Relaxed point defects in ZrO2 (Pbca)

Each is one defect in a periodic cell, named by the atoms that it adds and removes. Nearby atoms may have rearranged, and its site needn't be the most stable one. Unless it was free, the lattice is the bulk crystal's, which may come from another functional.

One O vacancy (O127Zr64, charge +2), relaxed in r2SCAN:
191
Lattice="10.1984 -10.0924 0 10.1984 10.0924 0 0 -10.0924 10.5405" pbc="T T T"
Zr 11.603 -3.94 0.006
Zr 11.468 -8.908 0.186
Zr 6.38 -3.865 0.182
Zr 16.595 -3.88 0.178
Zr 6.368 1.162 0.187
Zr 11.457 1.188 0.182
Zr 16.571 1.174 0.172
Zr 11.488 6.219 0.183
O 9.605 -7.858 0.716
O 3.2 -2.918 0.667
O 8.299 -2.917 0.73
O 4.465 2.113 0.673
O 9.552 2.095 0.672
O 14.674 2.152 0.665
O 8.287 7.182 0.669
O 13.266 -2.856 0.759
O 5.108 -5.258 1.261
O 12.771 -5.267 1.347
O 15.309 -5.256 1.267
O 10.272 -4.89 1.348
O 2.536 -0.211 1.267
O 7.64 -0.216 1.273
O 12.769 -0.177 1.264
O 17.852 -0.204 1.257
O 10.209 4.825 1.258
O 10.186 -10.276 1.371
O 7.657 -5.303 1.394
O 5.086 -0.228 1.384
O 15.306 -0.21 1.364
O 7.66 4.827 1.381
O 12.756 4.828 1.382
O 10.201 -0.295 1.45
O 6.987 -7.977 1.981
O 12.116 -7.945 1.977
O 5.765 -2.935 1.995
O 15.919 -2.902 1.962
O 7.007 2.125 1.983
O 12.092 2.115 1.995
O 10.838 7.191 1.964
Zr 14.057 1.205 2.429
Zr 8.909 -8.912 2.469
Zr 3.834 -3.871 2.469
Zr 8.781 -3.935 2.542
Zr 14.05 -3.877 2.464
Zr 3.809 1.168 2.471
Zr 8.899 1.179 2.472
Zr 8.937 6.22 2.458
Zr 11.486 -11.246 2.817
Zr 6.316 -6.241 2.824
Zr 11.446 -6.201 2.812
Zr 16.558 -6.209 2.821
Zr 6.374 -1.158 2.821
Zr 16.599 -1.155 2.81
Zr 11.455 3.892 2.821
Zr 11.596 -0.945 2.906
O 14.648 -7.16 3.302
O 4.434 -7.145 3.304
O 9.538 -7.126 3.288
O 3.195 -2.107 3.303
O 8.27 -2.128 3.302
O 13.371 -2.098 3.312
O 18.495 -2.115 3.304
O 9.541 2.935 3.303
O 10.21 -9.85 3.898
O 2.526 -4.805 3.901
O 7.575 -4.847 3.917
O 12.709 -4.8 3.866
O 17.827 -4.812 3.899
O 5.111 0.237 3.905
O 15.313 0.232 3.886
O 7.665 -9.86 4.018
O 12.758 -9.853 4.028
O 5.065 -4.813 4.031
O 10.138 -4.802 4.023
O 15.274 -4.813 4.019
O 7.668 0.217 4.019
O 10.228 0.277 3.95
O 12.779 0.28 4.028
O 10.182 5.286 4.011
O 10.802 -2.214 4.334
O 10.851 -12.199 4.622
O 6.993 -7.177 4.612
O 17.202 -7.168 4.612
O 12.078 -7.144 4.602
O 5.735 -2.111 4.617
O 15.949 -2.118 4.605
O 12.085 2.949 4.627
Zr 8.941 -11.25 5.096
Zr 3.797 -6.201 5.112
Zr 8.897 -6.229 5.119
Zr 13.998 -6.212 5.091
Zr 3.834 -1.154 5.1
Zr 8.93 -1.164 5.086
Zr 14.075 -1.173 5.115
Zr 8.904 3.894 5.089
Zr 11.474 -3.886 5.442
Zr 11.484 -13.96 5.454
Zr 6.364 -8.926 5.459
Zr 11.459 -8.92 5.464
Zr 16.552 -8.919 5.457
Zr 6.363 -3.865 5.467
Zr 16.584 -3.881 5.455
Zr 11.454 1.215 5.497
O 8.298 -13.007 5.945
O 4.445 -7.969 5.936
O 9.548 -7.971 5.938
O 14.638 -7.963 5.935
O 3.2 -2.914 5.948
O 8.288 -2.916 5.923
O 13.378 -2.912 5.924
O 9.562 2.15 5.966
O 10.203 -15.348 6.527
O 7.642 -10.318 6.54
O 5.108 -5.269 6.544
O 10.206 -5.268 6.536
O 15.3 -5.267 6.532
O 7.635 -0.223 6.527
O 12.741 -0.219 6.523
O 12.728 -10.326 6.558
O 2.555 -5.267 6.647
O 12.745 -5.254 6.632
O 10.186 -0.231 6.635
O 5.099 -10.318 6.653
O 10.19 -10.309 6.666
O 15.28 -10.308 6.659
O 7.654 -5.258 6.653
O 17.851 -5.266 6.651
O 7.012 -7.966 7.248
O 12.106 -7.959 7.244
O 5.735 -2.912 7.25
O 10.825 -2.873 7.162
O 15.939 -2.915 7.242
O 10.851 -13.015 7.289
O 1.905 -7.979 7.274
O 17.188 -7.969 7.252
Zr 8.929 -13.963 7.721
Zr 3.827 -8.936 7.734
Zr 8.908 -8.934 7.746
Zr 14.008 -8.913 7.733
Zr 3.855 -3.873 7.71
Zr 8.933 -3.872 7.725
Zr 14.034 -3.872 7.722
Zr 8.898 1.164 7.73
Zr 11.437 -16.329 8.06
Zr 6.397 -11.259 8.094
Zr 11.485 -11.251 8.107
Zr 16.586 -11.248 8.092
Zr 6.364 -6.214 8.094
Zr 11.456 -6.205 8.085
Zr 16.555 -6.204 8.086
Zr 11.491 -1.149 8.087
O 9.532 -17.263 8.583
O 13.348 -12.262 8.637
O 8.305 -12.217 8.6
O 4.463 -7.18 8.574
O 9.562 -7.179 8.584
O 14.659 -7.162 8.58
O 8.286 -2.122 8.572
O 13.392 -2.116 8.567
O 12.759 -14.945 9.131
O 7.637 -14.891 9.175
O 5.117 -9.873 9.169
O 10.212 -9.897 9.198
O 15.307 -9.861 9.173
O 7.645 -4.825 9.17
O 12.735 -4.818 9.159
O 10.21 0.244 9.168
O 10.191 -14.944 9.265
O 2.565 -9.856 9.287
O 7.662 -9.866 9.291
O 12.762 -9.871 9.291
O 17.858 -9.868 9.284
O 5.088 -4.824 9.292
O 10.189 -4.812 9.275
O 15.286 -4.808 9.282
O 12.094 -17.236 9.885
O 5.751 -12.211 9.89
O 15.913 -12.222 9.876
O 7.005 -7.168 9.889
O 12.105 -7.169 9.885
O 17.238 -7.154 9.882
O 10.843 -2.123 9.856
O 10.838 -12.241 10.015
Zr 8.898 -16.275 10.356
Zr 3.835 -11.252 10.368
Zr 8.922 -11.268 10.392
Zr 14.042 -11.238 10.369
Zr 3.839 -6.249 10.37
Zr 8.911 -6.213 10.366
Zr 14.009 -6.185 10.359
Zr 8.946 -1.165 10.362
